Relaxed surfaces of PbVO3 (P4mm)

Miller indices refer to the conventional cell with roughly a = 3.8 Å, c = 4.7 Å. A slab's termination, or an adsorbate's site, needn't be the most stable one. Unless it was free, the lattice is the bulk crystal's, which may come from another functional.

A (101) slab (24 O, 8 Pb and 8 V atoms), relaxed in r2SCAN with the first 20 atoms held:
40
Lattice="6.0882 0 0 0 7.5728 0 0 0 24.9377" pbc="T T F"
O 1.359 0 10.245
O 1.359 3.786 10.245
V 1.823 1.893 10.613
V 1.823 5.68 10.613
Pb 5.122 0 10.816
Pb 5.122 3.786 10.816
O 3.11 1.893 11.636
O 3.11 5.68 11.636
O 0.181 1.893 11.728
O 0.181 5.68 11.728
O 5.092 0 13.21
O 5.092 3.786 13.21
V 5.556 1.893 13.579
V 5.556 5.68 13.579
Pb 2.767 0 13.781
Pb 2.767 3.786 13.781
O 0.755 1.893 14.601
O 0.755 5.68 14.601
O 3.915 1.893 14.693
O 3.915 5.68 14.693
O 4.095 0.114 7.421
O 4.095 3.672 7.421
V 4.319 5.68 7.842
V 4.273 1.893 7.929
Pb 1.43 3.796 7.908
Pb 1.43 7.563 7.908
O 5.888 5.68 8.593
O 5.836 1.893 8.68
O 2.639 1.893 8.832
O 2.624 5.68 8.787
O 2.836 0.043 16.147
O 2.836 3.743 16.147
V 3.23 1.893 16.569
V 3.329 5.68 16.568
Pb 0.574 3.83 17.015
Pb 0.574 7.53 17.015
O 4.542 1.893 17.497
O 4.676 5.68 17.484
O 1.826 1.893 17.625
O 1.733 5.68 17.562

A (110) slab (24 O, 8 Pb and 8 V atoms), relaxed in r2SCAN:
40
Lattice="5.3548 0 0 0 9.5352 0 0 0 25.2695" pbc="T T F"
O 4.819 1.536 7.415
O 0.535 6.304 7.415
Pb 3.088 0.239 8.165
Pb 2.266 5.007 8.165
V 0.075 2.101 8.895
O 0.523 3.765 8.854
V 5.278 6.868 8.894
O 4.832 8.533 8.854
O 1.442 1.3 9.918
O 3.912 6.067 9.918
O 4.047 1.459 10.001
O 1.307 6.227 10.001
V 2.667 1.958 11.317
O 2.627 3.598 11.292
Pb 5.332 4.612 11.29
V 2.688 6.725 11.317
O 2.727 8.366 11.291
Pb 0.023 9.379 11.29
O 1.323 1.375 12.628
O 4 1.375 12.641
O 1.354 6.142 12.641
O 4.032 6.143 12.628
V 5.344 1.958 13.953
O 5.305 3.598 13.978
Pb 2.654 4.612 13.979
V 0.011 6.725 13.953
O 0.05 8.366 13.978
Pb 2.7 9.379 13.979
O 1.37 1.46 15.269
O 3.985 6.227 15.269
O 4.12 1.3 15.352
O 1.235 6.068 15.351
V 2.754 2.101 16.375
O 3.2 3.765 16.416
V 2.602 6.868 16.375
O 2.155 8.533 16.415
Pb 0.411 0.239 17.105
Pb 4.944 5.007 17.104
O 2.143 1.536 17.855
O 3.213 6.304 17.854

A (100) slab (18 O, 6 Pb and 6 V atoms), relaxed in r2SCAN with the first 10 atoms held:
30
Lattice="6.0882 0 0 -1.3786 5.9301 0 0 0 24.026" pbc="T T F"
V 2.799 0.195 11.066
O 3.512 2.046 11.066
O 0.352 2.138 11.066
V 5.154 3.16 11.066
O -0.221 5.011 11.066
O 2.707 5.103 11.066
O 2.335 0.563 12.96
Pb 2.364 2.957 12.96
O 4.69 3.528 12.96
Pb -1.369 5.923 12.96
O 3.557 2.01 7.186
O -0.176 4.975 7.186
V 2.802 0.192 7.384
O 0.34 2.147 7.369
V 5.157 3.157 7.384
O 2.695 5.113 7.369
Pb 2.356 2.964 9.064
Pb -1.377 5.929 9.064
O 2.353 0.549 9.17
O 4.708 3.514 9.17
V 2.822 0.176 14.868
O 0.388 2.109 14.933
O 3.505 2.052 14.864
V 5.177 3.141 14.868
O -0.229 5.017 14.864
O 2.743 5.074 14.933
O 2.339 0.56 16.649
O 4.693 3.525 16.649
Pb 2.512 2.84 16.764
Pb -1.221 5.805 16.764

A (111) slab (18 O, 6 Pb and 6 V atoms, net moment 0.8 μB), relaxed in r2SCAN with the first 13 atoms held:
30
Lattice="5.3548 0 0 -2.6774 5.4679 0 0 0 28.5667" pbc="T T F"
O 1.339 2.168 11.949
O 4.016 2.168 11.949
O 2.677 4.773 11.877
Pb 2.677 0.235 12.398
V 0 2.029 13.406
O 0 3.462 14.211
O 1.339 0.857 14.283
O 4.016 0.857 14.283
Pb 2.677 4.392 14.733
V 2.677 0.718 15.741
O 2.677 2.151 16.545
O -1.339 5.014 16.618
O 1.339 5.014 16.618
O -0.117 4.185 7.174
Pb 2.602 2.77 7.827
V -0.082 4.615 8.753
O 2.63 0.884 9.178
O -1.415 3.471 9.539
O 1.289 3.544 9.527
Pb -0.037 1.463 10.157
V 2.652 3.299 11.049
Pb -0.095 3.06 17.04
V 2.632 5.005 18.064
O 0.327 1.03 18.755
O -1.598 3.685 18.933
O 1.1 4.258 19.181
V -0.328 3.982 20.162
Pb 1.985 1.869 20.254
O -0.012 2.623 21.093
O -0.762 5.246 21.149

A (001) slab (72 O, 24 Pb and 24 V atoms), relaxed in r2SCAN with the first 48 atoms held:
120
Lattice="10.7095 0 0 0 10.7095 0 0 0 28.8628" pbc="T T F"
Pb 0 0 12.048
Pb 5.355 0 12.048
Pb 2.677 2.677 12.048
Pb 8.032 2.677 12.048
Pb 0 5.355 12.048
Pb 5.355 5.355 12.048
Pb 2.677 8.032 12.048
Pb 8.032 8.032 12.048
O 1.339 1.339 13.514
O 4.016 1.339 13.514
O 6.693 1.339 13.514
O 9.371 1.339 13.514
O 1.339 4.016 13.514
O 4.016 4.016 13.514
O 6.693 4.016 13.514
O 9.371 4.016 13.514
O 1.339 6.693 13.514
O 4.016 6.693 13.514
O 6.693 6.693 13.514
O 9.371 6.693 13.514
O 1.339 9.371 13.514
O 4.016 9.371 13.514
O 6.693 9.371 13.514
O 9.371 9.371 13.514
V 2.677 0 14.106
V 8.032 0 14.106
V 0 2.677 14.106
V 5.355 2.677 14.106
V 2.677 5.355 14.106
V 8.032 5.355 14.106
V 0 8.032 14.106
V 5.355 8.032 14.106
O 2.677 0 15.75
O 8.032 0 15.75
O 0 2.677 15.75
O 5.355 2.677 15.75
O 2.677 5.355 15.75
O 8.032 5.355 15.75
O 0 8.032 15.75
O 5.355 8.032 15.75
Pb 0 0 16.815
Pb 5.355 0 16.815
Pb 2.677 2.677 16.815
Pb 8.032 2.677 16.815
Pb 0 5.355 16.815
Pb 5.355 5.355 16.815
Pb 2.677 8.032 16.815
Pb 8.032 8.032 16.815
Pb 2.573 2.776 7.307
Pb 8.115 2.76 7.253
Pb 5.257 5.459 7.307
Pb 8.13 7.928 7.307
Pb 0.104 10.611 7.307
Pb 5.272 10.626 7.253
O 6.693 1.339 8.472
O 9.386 1.32 8.518
O 4.001 1.357 8.518
O 6.675 4.031 8.517
O 6.712 9.356 8.518
O 1.339 1.339 8.593
O 4.028 4.004 8.554
O 6.694 6.693 8.593
O 9.358 9.383 8.554
O 9.3 3.945 8.73
O 4.087 9.442 8.73
O 1.385 3.965 8.761
O 4.067 6.647 8.76
O 9.32 6.74 8.761
O 1.292 9.422 8.76
O 1.339 6.693 9.088
V 5.353 2.679 9.176
V 8.034 10.708 9.176
V 0.001 2.74 9.278
V 8.095 5.356 9.278
V 5.292 8.031 9.278
V 2.676 10.646 9.278
V 2.601 5.431 9.357
V 0.077 7.955 9.357
O 8.013 0.019 10.807
O 5.374 2.659 10.807
O 2.697 0.026 10.915
O 10.689 2.651 10.915
O 8.006 5.334 10.915
O 5.381 8.052 10.915
O 2.754 5.279 10.995
O 10.634 8.108 10.995
O 4.007 1.35 18.243
O 1.346 4.035 18.222
O 9.378 4.023 18.207
O 1.334 6.689 18.218
O 9.389 6.701 18.222
O 4.017 9.372 18.232
O 6.704 9.362 18.243
O 1.306 1.365 18.263
O 4.006 4.031 18.288
O 4.001 6.667 18.253
O 6.72 6.661 18.263
O 1.313 9.356 18.253
O 9.386 9.361 18.288
O 6.713 1.358 18.353
O 9.334 1.393 18.389
O 6.748 3.979 18.389
V 0.038 2.727 18.871
V 5.28 2.672 18.9
V 2.65 5.372 18.876
V 8.082 5.393 18.871
V 0.017 8.004 18.876
V 5.344 8.026 18.883
V 8.026 10.634 18.9
V 2.671 10.699 18.883
O 5.346 8.022 20.448
O 2.667 10.701 20.448
O 7.99 0.087 20.518
O 5.443 2.635 20.518
O 10.632 3.056 20.481
O 8.411 5.277 20.481
O 2.304 5.384 20.484
O 0.029 7.659 20.484
Pb 7.85 2.494 20.554
Pb 0.127 5.482 21.323
